Relaxed structures: Fm-3m Pt(111) on P42/nmc ZrO2(101)

7 cells of Pt(111) on 2 of ZrO2(101), with [12-3] along [010]; the film is strained by −0.8% and −2.3% in the plane and +2.3% along its normal. The learned potential PET-MAD placed the film on the substrate, for up to three pairs of terminations. DFT then relaxed up to 6 Å on each side of the interface, with the rest of the substrate held and the rest of the film rigid, and the same atoms of each slab alone.

The interface (O56Pt42Zr28), relaxed in r2SCAN+rVV10:
126
Lattice="-7.1917 0 0 -3.5958 -6.3232 0 0 0 48" pbc="T T F"
O -5.413 -0.567 7.449
O -1.818 -0.567 7.449
O -7.19 -4.065 7.664
O -3.594 -4.065 7.664
Zr -8.994 -5.008 8.278
Zr -5.399 -5.008 8.278
Zr -7.173 -1.747 8.395
Zr -3.577 -1.747 8.395
O -5.387 -2.622 8.967
O -1.791 -2.622 8.967
O -7.2 -6.211 9.226
O -3.604 -6.211 9.226
O -8.995 -4.787 10.363
O -5.399 -4.787 10.363
O -7.187 -2.025 10.63
O -3.591 -2.025 10.63
Zr -5.392 -2.908 11.223
Zr -1.796 -2.908 11.223
Zr -7.19 -6.034 11.277
Zr -3.594 -6.034 11.277
O -5.393 -0.58 11.849
O -1.797 -0.58 11.849
O -7.193 -4.152 12.129
O -3.597 -4.152 12.129
O -5.394 -2.713 13.312
O -1.798 -2.713 13.312
O -7.192 -6.301 13.607
O -3.596 -6.301 13.607
Zr -7.192 -3.995 14.199
Zr -3.596 -3.995 14.199
Zr -5.394 -0.834 14.199
Zr -1.798 -0.834 14.199
O -8.99 -4.852 14.791
O -5.394 -4.852 14.791
O -7.192 -2.117 15.086
O -3.596 -2.117 15.086
O -5.394 -0.668 16.27
O -1.798 -0.668 16.27
O -7.192 -4.256 16.565
O -3.596 -4.256 16.565
Zr -8.99 -5.112 17.157
Zr -5.394 -5.112 17.157
Zr -7.192 -1.951 17.157
Zr -3.596 -1.951 17.157
O -5.394 -2.807 17.749
O -1.798 -2.807 17.749
O -7.192 -0.072 18.044
O -3.596 -0.072 18.044
O -8.99 -4.946 19.228
O -5.394 -4.946 19.228
O -7.192 -2.211 19.523
O -3.596 -2.211 19.523
Zr -7.192 -6.229 20.115
Zr -3.596 -6.229 20.115
Zr -5.394 -3.067 20.115
Zr -1.798 -3.067 20.115
O -5.394 -0.762 20.707
O -1.798 -0.762 20.707
O -7.192 -4.35 21.002
O -3.596 -4.35 21.002
O -5.398 -2.899 22.17
O -1.802 -2.896 22.206
O -7.23 -0.177 22.472
O -3.555 -0.169 22.478
Zr -1.797 -1.035 23.04
Zr -7.2 -4.203 23.073
Zr -3.576 -4.189 23.064
Zr -5.397 -0.989 23.098
O -8.992 -5.113 23.42
O -5.377 -4.998 23.777
O -7.128 -2.311 23.97
O -3.678 -2.29 23.959
O -1.8 -0.913 25.079
O -5.456 -0.752 25.239
O -7.324 -4.546 25.396
O -3.429 -4.447 25.419
Zr -5.389 -5.267 25.945
Zr -3.567 -2.189 25.985
Zr -7.163 -2.073 25.993
Zr -8.969 -5.302 26.322
O -5.399 -3.109 26.31
O -1.719 -2.951 26.754
O -3.444 -0.331 26.921
O -0.266 -0.159 26.92
Pt -4.33 -6.269 28.944
Pt -8.483 -2.686 28.915
Pt -3.347 -0.808 28.935
Pt -8.98 -5.351 28.985
Pt -6.405 -4.419 28.96
Pt -3.867 -3.572 28.994
Pt -5.872 -1.773 29.021
Pt -5.871 -5.944 31.249
Pt -3.327 -5.053 31.339
Pt -7.955 -4.13 31.318
Pt -2.831 -2.313 31.251
Pt -7.446 -1.458 31.281
Pt -4.867 -0.527 31.332
Pt -5.382 -3.25 31.367
Pt -7.429 -5.629 33.594
Pt -4.872 -4.741 33.638
Pt -2.299 -3.82 33.609
Pt -6.921 -2.915 33.639
Pt -4.338 -2.023 33.633
Pt -1.785 -1.115 33.586
Pt -6.405 -0.219 33.618
Pt -4.346 -6.234 35.914
Pt -8.969 -5.33 35.914
Pt -6.401 -4.427 35.914
Pt -3.832 -3.524 35.914
Pt -8.456 -2.62 35.914
Pt -5.887 -1.717 35.914
Pt -3.318 -0.814 35.914
Pt -5.886 -5.934 38.219
Pt -3.318 -5.03 38.219
Pt -7.941 -4.127 38.219
Pt -5.372 -3.224 38.219
Pt -2.804 -2.32 38.219
Pt -7.427 -1.417 38.219
Pt -4.859 -0.514 38.219
Pt -7.427 -5.631 40.565
Pt -4.858 -4.728 40.565
Pt -2.29 -3.825 40.565
Pt -6.913 -2.921 40.565
Pt -4.345 -2.018 40.565
Pt -1.776 -1.115 40.565
Pt -6.399 -0.211 40.565

The strained slab of Fm-3m Pt(111) alone (Pt42), relaxed in r2SCAN+rVV10:
42
Lattice="-7.1917 0 0 -3.5958 -6.3232 0 0 0 25.6" pbc="T T F"
Pt -4.374 -6.249 7.029
Pt -8.997 -5.345 7.029
Pt -6.429 -4.442 7.029
Pt -3.86 -3.539 7.029
Pt -8.483 -2.635 7.029
Pt -5.915 -1.732 7.029
Pt -3.346 -0.829 7.029
Pt -5.914 -5.956 9.356
Pt -3.345 -5.053 9.356
Pt -7.969 -4.15 9.356
Pt -5.4 -3.246 9.356
Pt -2.832 -2.343 9.356
Pt -7.455 -1.44 9.356
Pt -4.886 -0.537 9.356
Pt -7.449 -5.65 11.657
Pt -4.881 -4.747 11.656
Pt -2.312 -3.844 11.656
Pt -6.936 -2.94 11.656
Pt -4.367 -2.037 11.656
Pt -1.799 -1.134 11.656
Pt -6.422 -0.231 11.656
Pt -4.365 -6.253 13.949
Pt -8.988 -5.349 13.949
Pt -6.419 -4.446 13.949
Pt -3.851 -3.543 13.949
Pt -8.474 -2.639 13.949
Pt -5.906 -1.736 13.949
Pt -3.337 -0.833 13.949
Pt -5.905 -5.953 16.254
Pt -3.337 -5.049 16.254
Pt -7.96 -4.146 16.254
Pt -5.391 -3.243 16.254
Pt -2.823 -2.339 16.254
Pt -7.446 -1.436 16.254
Pt -4.878 -0.533 16.254
Pt -7.445 -5.65 18.599
Pt -4.877 -4.747 18.599
Pt -2.308 -3.844 18.599
Pt -6.932 -2.94 18.599
Pt -4.363 -2.037 18.599
Pt -1.795 -1.134 18.599
Pt -6.418 -0.231 18.599
